Relaxed structures from a DFT study of the 90° Shockley partial in BAs (F-43m)

They can include metastable forms and reference structures, such as a clean host or a free molecule. Learned potentials proposed many of the starting structures, and made any amorphous part.

A clean dipole's atoms and cell (144 As and 144 B atoms), relaxed in r2SCAN:
288
Lattice="16.5858 -16.6472 0.0114 18.557 16.6472 -0.0169 0 0 6.7669" pbc="T T T"
As 17.331 -14.205 0.023
B 19.243 -13.496 0.023
As 13.289 -11.441 0.016
As 19.156 -11.425 0.016
B 15.242 -10.738 0.018
B 21.073 -10.704 0.011
As 9.283 -8.678 0.016
As 15.206 -8.656 0.013
As 21.043 -8.651 0.008
B 17.165 -7.967 0.013
As 17.182 -5.89 0.012
As 22.989 -5.917 0.003
B 24.934 -5.26 0.019
B 7.258 -5.171 0.01
B 13.266 -5.176 0.008
B 19.146 -5.203 0.009
As 24.966 -3.209 0.029
As 7.191 -3.079 0.003
As 13.344 -3.089 0.009
As 19.226 -3.129 0.009
B 3.215 -2.43 0.024
B 15.358 -2.416 0.009
B 21.198 -2.449 0
As 15.575 -0.341 0.023
B 0.988 0.354 0.032
B 17.559 0.351 0.004
As 17.792 2.423 0.009
As 30 2.377 0.015
As 6.493 2.487 0.006
As 12.064 2.552 0.024
B 25.824 3.015 0.034
B 19.782 3.118 0.005
B 31.941 3.129 0.01
B 14.001 3.177 0.009
As 25.849 5.134 0.015
As 14.076 5.227 0.009
As 19.888 5.193 0.006
B 27.841 5.846 0.004
B 16.019 5.903 0.005
B 21.871 5.875 0.008
As 10.252 7.976 -0.007
As 16.052 7.963 0.006
As 21.905 7.961 0.006
B 12.191 8.637 0.014
B 17.993 8.659 0.002
B 23.875 8.654 0.01
As 12.183 10.676 0.031
As 17.976 10.73 0.001
As 23.859 10.751 0.003
B 14.105 11.373 -0.005
B 19.914 11.432 0.001
As 19.838 13.508 0.001
B 15.943 14.179 -0.008
B 26.908 -2.582 0.108
As 2.99 -0.339 0.065
B 6.744 0.392 0.077
B 11.606 0.569 0.297
As 27.214 -0.587 0.409
B 9.952 0.563 0.991
As 29.492 -0.555 1.544
As 9.328 2.539 1.526
B 10.283 -5.125 1.649
As 10.305 -3.007 1.589
B 7.365 5.967 1.642
As 14.411 -14.214 1.71
B 16.338 -13.501 1.713
As 16.241 -11.429 1.708
As 22.043 -11.398 1.693
B 12.259 -10.782 1.707
B 18.177 -10.731 1.706
As 12.239 -8.671 1.699
As 18.14 -8.66 1.703
As 23.934 -8.65 1.678
B 8.292 -7.964 1.709
B 14.215 -7.969 1.706
B 20.082 -7.963 1.701
B 25.876 -8.004 1.695
As 25.875 -5.976 1.705
As 14.232 -5.875 1.706
As 20.098 -5.899 1.7
As 8.292 -5.838 1.697
B 16.216 -5.195 1.705
B 22.047 -5.219 1.696
As 22.113 -3.153 1.697
As 4.244 -3.104 1.717
As 16.296 -3.115 1.708
B 29.703 -2.582 1.696
B 24.065 -2.492 1.713
B 6.2 -2.366 1.729
B 12.389 -2.355 1.682
B 18.286 -2.427 1.7
As 18.482 -0.354 1.691
As 24.238 -0.408 1.681
B 20.484 0.341 1.667
B 33.233 0.347 1.684
B 14.696 0.364 1.725
As 14.899 2.44 1.703
As 20.743 2.411 1.689
As 3.643 2.454 1.707
B 28.874 2.983 1.703
B 16.862 3.125 1.701
B 22.779 3.076 1.691
B 5.52 3.194 1.688
B 11.178 3.305 1.685
As 28.83 5.12 1.695
As 16.964 5.197 1.697
As 22.858 5.167 1.696
As 11.205 5.308 1.693
B 24.859 5.833 1.716
B 13.142 5.935 1.698
B 18.926 5.891 1.696
As 13.159 7.971 1.705
As 18.965 7.967 1.695
As 24.878 7.954 1.702
B 15.09 8.656 1.697
B 20.923 8.662 1.695
As 15.073 10.711 1.697
As 20.91 10.745 1.694
B 16.994 11.418 1.692
B 22.864 11.456 1.696
As 16.921 13.486 1.686
B 18.831 14.199 1.69
As 18.619 16.29 1.697
B 27.805 -5.32 1.754
As 27.8 -3.293 1.798
As 12.73 -0.284 1.768
B 3.965 0.375 1.768
As 26.739 2.314 1.775
As 6.034 -0.267 1.868
B 26.194 0.284 1.937
As 9.847 -0.239 3.028
B 8.351 3.276 3.248
B 9.407 -2.3 3.29
As 32.281 -0.384 3.343
B 23.304 0.305 3.343
B 30.238 0.311 3.316
As 8.332 5.298 3.313
As 17.336 -14.204 3.404
B 19.245 -13.492 3.407
As 13.285 -11.449 3.397
As 19.155 -11.426 3.398
B 15.24 -10.744 3.398
B 21.075 -10.721 3.391
As 9.281 -8.682 3.398
As 15.206 -8.661 3.396
As 21.041 -8.666 3.39
B 11.252 -7.953 3.386
B 17.165 -7.97 3.394
B 22.972 -7.982 3.376
As 17.183 -5.894 3.394
As 22.974 -5.943 3.386
As 11.259 -5.834 3.369
B 24.916 -5.317 3.39
B 13.255 -5.16 3.398
B 19.145 -5.204 3.391
B 7.309 -5.111 3.398
As 24.93 -3.299 3.396
As 30.642 -3.209 3.407
As 13.311 -3.064 3.407
As 19.224 -3.132 3.389
As 7.298 -2.974 3.392
B 3.198 -2.434 3.401
B 15.342 -2.408 3.404
B 21.188 -2.446 3.385
As 21.351 -0.371 3.371
As 2.972 -0.342 3.415
As 15.555 -0.335 3.44
B 0.996 0.356 3.391
B 11.791 0.394 3.442
B 17.565 0.352 3.408
As 17.797 2.424 3.392
As 23.714 2.364 3.413
As 29.969 2.385 3.376
As 12.026 2.48 3.372
As 6.47 2.556 3.394
B 13.976 3.141 3.391
B 19.79 3.115 3.385
B 31.929 3.118 3.377
As 25.843 5.128 3.433
As 14.063 5.207 3.389
As 19.893 5.194 3.386
B 27.84 5.838 3.395
B 16.012 5.89 3.388
B 21.878 5.878 3.386
B 10.252 5.969 3.376
As 10.252 7.993 3.388
As 16.047 7.954 3.387
As 21.914 7.971 3.385
B 12.195 8.637 3.401
B 17.989 8.654 3.387
B 23.89 8.673 3.389
As 12.19 10.669 3.421
As 17.972 10.726 3.384
As 23.887 10.784 3.384
B 14.102 11.383 3.395
B 19.908 11.427 3.384
As 19.83 13.501 3.38
B 15.94 14.18 3.376
B 26.827 -2.594 3.505
B 25.814 3.008 3.476
B 6.925 0.561 3.694
As 26.515 -0.591 3.809
B 8.57 0.555 4.401
As 24.225 -0.565 4.928
As 9.189 2.52 4.927
As 10.293 -3.007 5.041
B 33.223 0.346 5.047
B 7.373 5.954 5.03
As 14.396 -14.217 5.089
B 16.33 -13.507 5.094
As 16.235 -11.433 5.092
As 22.04 -11.39 5.091
B 12.283 -10.749 5.088
B 18.173 -10.736 5.09
As 12.254 -8.654 5.079
As 18.136 -8.666 5.087
As 23.938 -8.653 5.065
B 8.29 -7.968 5.091
B 14.224 -7.96 5.085
B 20.076 -7.973 5.082
B 25.875 -7.987 5.087
As 25.874 -5.957 5.096
As 14.24 -5.874 5.083
As 20.088 -5.913 5.083
As 8.291 -5.845 5.086
B 27.809 -5.306 5.123
B 16.221 -5.194 5.085
B 22.033 -5.242 5.077
B 10.276 -5.127 5.066
As 22.082 -3.193 5.077
As 4.224 -3.123 5.085
As 16.306 -3.118 5.086
B 24.023 -2.578 5.073
B 29.662 -2.506 5.086
B 6.159 -2.37 5.082
B 18.294 -2.426 5.083
B 12.34 -2.349 5.12
As 18.494 -0.352 5.091
As 29.481 -0.412 5.055
B 20.474 0.347 5.071
B 3.846 0.371 5.12
B 14.579 0.371 5.145
As 14.885 2.439 5.091
As 20.73 2.418 5.082
As 3.639 2.46 5.088
B 16.858 3.121 5.082
B 22.749 3.098 5.083
B 28.956 3.087 5.095
B 5.524 3.213 5.091
B 11.128 3.176 5.059
As 11.176 5.235 5.063
As 16.962 5.195 5.08
As 22.847 5.181 5.083
As 28.88 5.175 5.083
B 13.121 5.9 5.081
B 18.926 5.886 5.078
B 24.846 5.857 5.1
As 13.147 7.949 5.088
As 18.964 7.962 5.077
As 24.872 7.965 5.086
B 15.085 8.638 5.079
B 20.922 8.655 5.078
As 15.074 10.692 5.077
As 20.905 10.738 5.074
B 16.992 11.416 5.075
B 22.856 11.442 5.075
As 16.924 13.489 5.07
B 18.838 14.2 5.072
As 18.632 16.291 5.06
As 27.799 -3.274 5.159
As 5.799 -0.288 5.173
As 12.499 -0.26 5.241
As 26.988 2.348 5.164
B 27.531 0.307 5.324
As 8.676 -0.268 6.406
B 9.136 -2.33 6.665
As 21.429 -0.379 6.728
As 32.358 -0.376 6.748
B 23.482 0.305 6.699
B 30.415 0.306 6.716
As 23.753 2.373 6.744
B 8.348 3.255 6.66
As 8.324 5.282 6.716
B 11.258 -7.964 6.768
B 22.98 -7.965 6.76
As 11.273 -5.856 6.751
As 30.644 -3.225 6.762
B 10.25 5.946 6.752

A clean dipole's atoms and cell (144 As and 144 B atoms, net moment 0.2 μB), relaxed in r2SCAN:
288
Lattice="16.5843 -16.6381 -0.1196 18.5359 16.6381 -0.1822 0 0 6.7669" pbc="T T T"
As 33.523 -0.352 -0.259
As 31.228 2.417 -0.262
B 29.065 5.843 -0.254
As 22.236 -8.63 -0.165
As 22.559 -0.369 -0.188
B 24.55 0.251 -0.178
As 24.972 2.307 -0.208
As 27.084 5.078 -0.235
B 23.098 5.859 -0.203
As 23.13 7.956 -0.196
B 25.109 8.654 -0.212
As 19.178 10.735 -0.167
B 21.127 11.429 -0.17
As 18.554 -14.192 -0.077
B 14.631 -13.499 -0.085
As 14.526 -11.425 -0.098
As 20.36 -11.407 -0.117
B 16.47 -10.727 -0.11
B 22.265 -10.676 -0.137
As 10.513 -8.676 -0.072
B 18.377 -7.956 -0.147
As 15.223 13.484 -0.15
As 21.051 13.507 -0.148
B 17.132 14.195 -0.149
As 6.569 -5.865 -0.014
B 8.541 -5.108 -0.035
As 8.529 -2.974 -0.005
B 4.457 -2.418 0.045
B 3.871 3.164 0.043
As 4.236 -0.329 0.144
B 2.237 0.362 0.084
As 7.652 2.575 0.056
B 8.157 0.587 0.488
B 9.855 0.595 1.093
B 28.998 -5.272 1.428
As 28.96 -3.232 1.428
B 30.837 -2.467 1.423
As 30.64 -0.383 1.413
As 13.801 -0.328 1.409
B 28.66 0.251 1.401
B 34.447 0.357 1.438
As 28.219 2.308 1.441
B 30.179 3.093 1.433
As 19.346 -8.648 1.546
As 25.127 -8.611 1.468
B 21.276 -7.946 1.527
As 27.073 -5.958 1.454
As 15.464 -5.88 1.536
As 21.288 -5.889 1.511
B 17.432 -5.19 1.523
B 23.226 -5.22 1.486
As 23.278 -3.169 1.49
As 17.514 -3.114 1.503
As 11.569 -3.048 1.503
B 25.221 -2.565 1.48
B 13.601 -2.401 1.495
B 19.486 -2.418 1.5
As 25.415 -0.54 1.527
As 19.662 -0.344 1.492
B 21.643 0.341 1.5
B 15.81 0.356 1.459
As 16.061 2.427 1.486
As 21.945 2.405 1.492
As 10.358 2.585 1.473
B 18.039 3.123 1.493
B 24.003 3.051 1.486
B 12.293 3.19 1.486
As 24.078 5.143 1.485
As 12.369 5.244 1.524
As 18.156 5.198 1.505
B 26.085 5.805 1.464
B 14.309 5.906 1.516
B 20.13 5.887 1.5
As 26.097 7.934 1.471
As 14.343 7.964 1.532
As 20.172 7.967 1.51
B 16.279 8.659 1.524
B 22.141 8.654 1.502
As 16.262 10.728 1.533
As 22.129 10.744 1.515
B 18.194 11.425 1.529
As 18.117 13.499 1.541
B 20.045 14.198 1.548
As 15.641 -14.197 1.608
B 17.565 -13.49 1.608
As 11.557 -11.464 1.615
As 17.459 -11.418 1.584
B 13.517 -10.743 1.594
B 19.386 -10.717 1.571
As 13.483 -8.655 1.578
B 9.524 -7.96 1.63
B 15.447 -7.962 1.559
As 9.532 -5.835 1.636
B 11.521 -5.15 1.552
B 8.551 6.005 1.576
B 10.494 8.654 1.563
B 5.555 -5.181 1.689
As 5.497 -3.088 1.722
B 7.45 -2.317 1.74
As 4.845 2.469 1.745
B 6.702 3.25 1.734
As 6.643 5.291 1.677
As 1.308 -0.347 1.765
B 5.165 0.393 1.864
As 7.201 -0.234 2.062
As 10.812 -0.226 2.896
B 28.019 -2.573 3.12
As 27.817 -0.549 3.077
As 33.523 -0.352 3.124
B 31.549 0.34 3.111
B 12.865 0.383 3.074
As 31.228 2.417 3.121
B 27.114 2.931 3.143
As 27.084 5.078 3.148
B 29.065 5.843 3.13
B 22.265 -10.676 3.246
As 22.236 -8.63 3.218
B 18.377 -7.956 3.236
B 24.164 -7.946 3.169
As 12.502 -5.863 3.246
As 18.393 -5.882 3.216
As 24.168 -5.916 3.172
B 26.112 -5.301 3.153
B 14.489 -5.187 3.225
B 20.344 -5.189 3.203
As 26.119 -3.283 3.163
As 14.565 -3.104 3.193
As 20.421 -3.118 3.193
B 16.561 -2.42 3.192
B 22.379 -2.44 3.185
B 10.59 -2.308 3.186
As 22.559 -0.369 3.196
As 16.744 -0.344 3.161
B 24.55 0.251 3.205
B 18.733 0.355 3.179
As 24.972 2.307 3.176
As 18.983 2.426 3.184
As 13.175 2.453 3.168
B 15.135 3.126 3.18
B 20.989 3.113 3.184
B 9.491 3.346 3.203
As 15.245 5.2 3.203
As 21.1 5.19 3.189
As 9.504 5.345 3.25
B 17.2 5.892 3.199
B 23.098 5.859 3.18
B 11.443 5.956 3.226
As 11.456 7.986 3.247
As 17.242 7.966 3.212
As 23.13 7.956 3.187
B 13.391 8.654 3.228
B 19.194 8.657 3.205
B 25.109 8.654 3.172
As 13.377 10.698 3.236
As 19.178 10.735 3.217
B 15.292 11.417 3.228
B 21.127 11.429 3.214
As 15.223 13.484 3.234
As 21.051 13.507 3.236
B 17.132 14.195 3.235
As 18.554 -14.192 3.306
B 14.631 -13.499 3.298
As 14.526 -11.425 3.286
As 20.36 -11.407 3.267
B 16.47 -10.727 3.273
As 10.513 -8.676 3.312
As 16.43 -8.651 3.252
B 12.488 -7.964 3.271
B 8.541 -5.108 3.349
As 6.569 -5.865 3.369
As 8.529 -2.973 3.379
B 4.457 -2.418 3.428
As 7.652 2.575 3.44
B 3.871 3.164 3.426
As 4.236 -0.329 3.528
B 2.237 0.362 3.468
B 8.157 0.587 3.871
B 9.855 0.595 4.476
As 27.073 -5.958 4.837
B 28.998 -5.272 4.811
As 28.96 -3.232 4.811
B 30.837 -2.467 4.807
As 30.64 -0.383 4.796
As 13.801 -0.328 4.792
B 28.66 0.251 4.784
B 15.81 0.356 4.842
B 34.447 0.357 4.821
As 28.219 2.308 4.824
B 30.179 3.093 4.816
B 26.085 5.805 4.847
As 19.346 -8.648 4.929
As 25.127 -8.611 4.851
B 15.447 -7.962 4.943
B 21.276 -7.946 4.91
As 15.464 -5.88 4.919
As 21.288 -5.889 4.895
B 11.521 -5.15 4.936
B 17.432 -5.19 4.906
B 23.226 -5.22 4.87
As 23.278 -3.169 4.873
As 17.514 -3.114 4.887
As 11.569 -3.048 4.886
B 25.221 -2.565 4.864
B 13.601 -2.401 4.878
B 19.486 -2.418 4.884
As 25.415 -0.54 4.91
As 19.662 -0.344 4.875
B 21.643 0.341 4.883
As 16.061 2.427 4.87
As 21.945 2.405 4.876
As 10.358 2.585 4.856
B 18.039 3.123 4.876
B 24.003 3.051 4.869
B 12.293 3.19 4.87
As 24.078 5.143 4.868
As 12.369 5.244 4.908
As 18.156 5.198 4.888
B 14.309 5.906 4.899
B 20.13 5.887 4.884
As 26.097 7.934 4.855
As 14.343 7.964 4.915
As 20.172 7.967 4.893
B 10.494 8.654 4.946
B 16.279 8.659 4.907
B 22.141 8.654 4.885
As 16.262 10.728 4.917
As 22.129 10.744 4.899
B 18.194 11.425 4.913
As 18.117 13.499 4.925
B 20.045 14.198 4.932
As 15.641 -14.197 4.992
B 17.565 -13.49 4.992
As 11.557 -11.464 4.998
As 17.459 -11.418 4.968
B 13.517 -10.743 4.977
B 19.386 -10.717 4.955
As 13.483 -8.655 4.962
B 9.524 -7.96 5.013
As 9.532 -5.835 5.019
B 8.551 6.005 4.959
B 5.555 -5.181 5.073
As 5.497 -3.088 5.106
B 7.45 -2.317 5.123
As 1.308 -0.347 5.148
As 4.845 2.469 5.128
B 6.702 3.25 5.118
As 6.643 5.291 5.06
B 5.165 0.393 5.247
As 7.201 -0.234 5.445
As 10.811 -0.226 6.279
B 26.112 -5.301 6.536
As 26.119 -3.283 6.546
B 28.019 -2.573 6.503
As 27.817 -0.549 6.461
As 16.744 -0.344 6.544
B 31.549 0.34 6.494
B 12.865 0.383 6.457
B 27.114 2.931 6.527
As 16.43 -8.651 6.636
B 24.164 -7.946 6.552
As 12.502 -5.863 6.629
As 18.393 -5.882 6.6
As 24.168 -5.916 6.556
B 14.489 -5.187 6.609
B 20.344 -5.189 6.587
As 14.565 -3.104 6.576
As 20.421 -3.118 6.577
B 16.561 -2.42 6.575
B 22.379 -2.44 6.568
B 10.59 -2.309 6.569
B 18.733 0.355 6.562
As 18.983 2.426 6.568
As 13.175 2.453 6.552
B 15.135 3.126 6.563
B 20.989 3.113 6.568
B 9.491 3.346 6.587
As 15.245 5.2 6.586
As 21.1 5.19 6.573
As 9.504 5.345 6.633
B 17.2 5.892 6.583
B 11.443 5.956 6.609
As 11.456 7.986 6.63
As 17.242 7.966 6.595
B 13.391 8.654 6.611
B 19.194 8.657 6.589
As 13.377 10.698 6.619
B 15.292 11.417 6.611
B 12.488 -7.964 6.654

A clean dipole's atoms and cell (144 As and 144 B atoms, net moment 0.2 μB), relaxed in r2SCAN:
288
Lattice="16.5841 -16.638 -0.1228 18.5365 16.638 -0.1862 0 0 6.7669" pbc="T T T"
As 34.004 -0.356 -0.27
As 31.709 2.412 -0.272
As 22.717 -8.635 -0.171
B 18.858 -7.96 -0.153
As 26.6 -3.288 -0.227
As 23.041 -0.373 -0.192
B 25.032 0.247 -0.181
As 25.454 2.303 -0.214
As 27.566 5.074 -0.244
B 23.58 5.854 -0.21
As 23.612 7.952 -0.203
B 25.59 8.649 -0.219
B 19.675 8.653 -0.184
As 19.66 10.73 -0.173
B 21.608 11.424 -0.177
As 15.705 13.479 -0.156
As 21.533 13.503 -0.155
B 17.613 14.191 -0.156
As 19.035 -14.196 -0.083
B 15.111 -13.503 -0.091
As 15.007 -11.429 -0.103
As 20.841 -11.411 -0.123
B 11.01 -10.799 -0.076
B 16.951 -10.732 -0.116
B 22.746 -10.681 -0.144
As 10.994 -8.68 -0.076
As 16.911 -8.655 -0.137
As 7.05 -5.869 -0.018
B 9.022 -5.113 -0.039
As 9.01 -2.978 -0.009
B 4.938 -2.422 0.041
B 4.353 3.159 0.039
As 4.717 -0.334 0.141
B 2.718 0.358 0.081
As 8.134 2.57 0.053
B 8.639 0.582 0.484
B 10.337 0.59 1.088
As 27.554 -5.963 1.446
As 29.442 -3.237 1.418
B 31.318 -2.472 1.413
As 31.121 -0.387 1.402
As 14.282 -0.332 1.404
B 29.14 0.247 1.388
As 28.7 2.304 1.432
B 30.66 3.089 1.423
As 19.827 -8.652 1.54
B 21.758 -7.951 1.52
As 15.945 -5.884 1.531
As 21.769 -5.894 1.506
B 12.002 -5.155 1.548
B 17.913 -5.195 1.518
B 23.708 -5.225 1.48
As 23.759 -3.174 1.484
As 12.05 -3.053 1.498
As 17.995 -3.118 1.498
B 25.702 -2.57 1.474
B 14.082 -2.405 1.49
B 19.967 -2.423 1.495
As 25.897 -0.545 1.525
As 20.144 -0.349 1.487
B 22.125 0.337 1.495
B 16.291 0.351 1.454
As 16.543 2.423 1.481
As 22.426 2.401 1.487
As 10.84 2.58 1.469
B 24.484 3.047 1.48
B 18.521 3.118 1.487
B 12.774 3.185 1.482
As 24.559 5.139 1.478
As 12.851 5.239 1.52
As 18.638 5.194 1.499
B 26.567 5.801 1.456
B 14.791 5.902 1.51
B 20.612 5.882 1.494
As 26.579 7.93 1.463
As 14.825 7.959 1.526
As 20.654 7.962 1.503
B 22.623 8.65 1.495
B 16.76 8.655 1.518
As 16.744 10.723 1.527
As 22.611 10.739 1.508
B 12.896 11.361 1.542
B 18.676 11.421 1.523
As 18.599 13.495 1.535
B 20.526 14.194 1.541
B 16.391 -16.285 1.614
As 16.122 -14.201 1.603
B 18.046 -13.495 1.602
As 12.038 -11.468 1.61
As 17.94 -11.423 1.578
B 13.998 -10.747 1.589
B 19.867 -10.721 1.565
As 13.964 -8.659 1.573
B 10.005 -7.965 1.625
B 15.928 -7.966 1.554
As 10.013 -5.839 1.632
B 9.032 6 1.572
As 9.024 8.022 1.584
B 10.976 8.649 1.558
B 6.036 -5.185 1.686
As 5.978 -3.092 1.719
B 7.932 -2.321 1.736
As 5.326 2.464 1.742
B 7.183 3.245 1.73
As 7.125 5.286 1.673
As 1.79 -0.352 1.762
B 5.646 0.388 1.86
As 7.682 -0.239 2.058
As 11.293 -0.23 2.892
B 26.593 -5.306 3.146
B 28.501 -2.578 3.11
As 28.298 -0.553 3.064
As 34.004 -0.356 3.114
B 32.03 0.335 3.1
B 13.347 0.379 3.069
As 31.709 2.412 3.111
B 27.596 2.927 3.135
As 27.566 5.074 3.14
B 22.746 -10.681 3.24
As 16.911 -8.655 3.247
As 22.717 -8.635 3.212
B 18.858 -7.96 3.231
B 24.646 -7.951 3.162
As 12.983 -5.867 3.241
As 18.875 -5.887 3.211
As 24.649 -5.92 3.166
B 14.97 -5.191 3.22
B 20.825 -5.193 3.198
As 26.6 -3.288 3.156
As 15.046 -3.109 3.188
As 20.903 -3.122 3.188
B 17.043 -2.424 3.187
B 22.86 -2.445 3.179
B 11.071 -2.313 3.181
As 23.041 -0.373 3.192
As 17.225 -0.349 3.156
B 25.033 0.247 3.202
B 19.215 0.35 3.174
As 25.454 2.303 3.17
As 13.657 2.448 3.164
As 19.464 2.421 3.179
B 15.617 3.122 3.175
B 21.471 3.109 3.179
B 9.973 3.341 3.199
As 15.727 5.196 3.198
As 21.582 5.186 3.183
As 9.985 5.341 3.246
B 17.681 5.887 3.194
B 23.58 5.854 3.174
B 11.925 5.951 3.221
As 11.938 7.981 3.242
As 17.724 7.961 3.206
As 23.612 7.952 3.181
B 13.873 8.649 3.223
B 25.59 8.649 3.164
B 19.675 8.653 3.199
As 13.858 10.693 3.23
As 19.66 10.73 3.21
B 15.774 11.412 3.222
B 21.608 11.424 3.207
As 15.705 13.479 3.227
As 21.533 13.503 3.228
B 17.613 14.191 3.228
As 19.035 -14.196 3.3
B 15.111 -13.503 3.292
As 15.007 -11.429 3.28
As 20.841 -11.411 3.261
B 11.01 -10.799 3.307
B 16.951 -10.732 3.268
As 10.994 -8.68 3.307
B 12.969 -7.968 3.266
B 9.022 -5.112 3.345
As 7.05 -5.869 3.366
As 9.01 -2.978 3.375
B 4.938 -2.422 3.425
As 8.134 2.57 3.436
B 4.353 3.159 3.423
As 4.717 -0.334 3.524
B 2.718 0.358 3.465
B 8.638 0.582 3.867
B 10.336 0.59 4.472
As 27.554 -5.963 4.83
As 29.442 -3.237 4.802
B 31.318 -2.472 4.797
As 31.121 -0.387 4.785
As 14.282 -0.332 4.788
B 29.14 0.247 4.772
B 16.291 0.351 4.837
As 28.7 2.304 4.815
B 30.66 3.089 4.807
B 26.567 5.801 4.839
As 26.579 7.93 4.847
B 19.867 -10.721 4.949
As 19.827 -8.652 4.924
B 15.928 -7.966 4.937
B 21.758 -7.951 4.904
As 15.945 -5.884 4.914
As 21.769 -5.894 4.889
B 12.002 -5.155 4.931
B 17.913 -5.195 4.901
B 23.708 -5.225 4.864
As 23.759 -3.174 4.868
As 12.05 -3.053 4.882
As 17.995 -3.118 4.882
B 25.702 -2.57 4.858
B 14.082 -2.405 4.874
B 19.967 -2.423 4.879
As 25.896 -0.545 4.908
As 20.144 -0.349 4.87
B 22.125 0.337 4.879
As 16.543 2.423 4.865
As 22.426 2.401 4.87
As 10.84 2.58 4.852
B 24.484 3.047 4.863
B 18.521 3.118 4.871
B 12.774 3.185 4.865
As 24.559 5.139 4.861
As 12.851 5.239 4.903
As 18.638 5.194 4.883
B 14.791 5.902 4.894
B 20.612 5.882 4.878
As 14.825 7.959 4.91
As 20.654 7.962 4.887
B 10.976 8.649 4.942
B 22.623 8.65 4.878
B 16.76 8.655 4.901
As 16.744 10.723 4.911
As 22.611 10.739 4.892
B 12.896 11.361 4.925
B 18.676 11.421 4.906
As 18.599 13.495 4.918
B 20.526 14.194 4.924
B 16.391 -16.285 4.997
As 16.122 -14.201 4.986
B 18.046 -13.495 4.986
As 12.038 -11.468 4.993
As 17.94 -11.423 4.962
B 13.998 -10.747 4.972
As 13.964 -8.659 4.957
B 10.005 -7.965 5.009
As 10.013 -5.839 5.015
B 9.032 6 4.955
As 9.024 8.022 4.967
B 6.036 -5.185 5.069
As 5.978 -3.092 5.102
B 7.932 -2.321 5.119
As 1.79 -0.352 5.145
As 5.326 2.464 5.125
B 7.183 3.245 5.114
As 7.125 5.286 5.057
B 5.646 0.388 5.244
As 7.682 -0.239 5.442
As 11.293 -0.23 6.275
As 28.298 -0.553 6.448
B 24.646 -7.951 6.546
As 24.649 -5.92 6.55
B 26.593 -5.306 6.529
B 28.501 -2.577 6.494
As 17.225 -0.349 6.54
B 32.03 0.335 6.483
B 13.347 0.379 6.453
As 13.657 2.448 6.547
B 27.596 2.927 6.518
B 12.969 -7.968 6.649
As 12.983 -5.867 6.625
As 18.875 -5.887 6.594
B 14.97 -5.191 6.603
B 20.825 -5.193 6.581
As 15.046 -3.109 6.571
As 20.903 -3.122 6.571
B 17.043 -2.424 6.57
B 22.86 -2.444 6.563
B 11.071 -2.313 6.565
B 19.215 0.35 6.557
As 19.464 2.421 6.563
B 15.617 3.122 6.558
B 21.471 3.109 6.562
B 9.973 3.341 6.583
As 15.727 5.196 6.581
As 21.582 5.186 6.567
As 9.985 5.341 6.629
B 17.681 5.887 6.577
B 11.925 5.951 6.605
As 11.938 7.981 6.626
As 17.724 7.961 6.589
B 13.873 8.649 6.606
As 13.858 10.693 6.614
B 15.774 11.412 6.605

The stacking fault alone (6 As and 6 B atoms), relaxed in r2SCAN:
12
Lattice="2.9301 0 1.6917 1.9534 16.6213 0 0 0 3.3834" pbc="T T T"
B 1.953 5.894 1.692
As 1.953 7.965 1.692
B 3.907 8.656 1.692
As 3.907 10.728 1.692
B 1.953 14.181 1.692
As 1.953 16.272 1.692
B 0.977 0.349 3.383
As 0.977 2.438 3.383
B 2.93 3.135 3.383
As 2.93 5.203 3.383
B 2.93 11.418 3.383
As 2.93 13.488 3.383
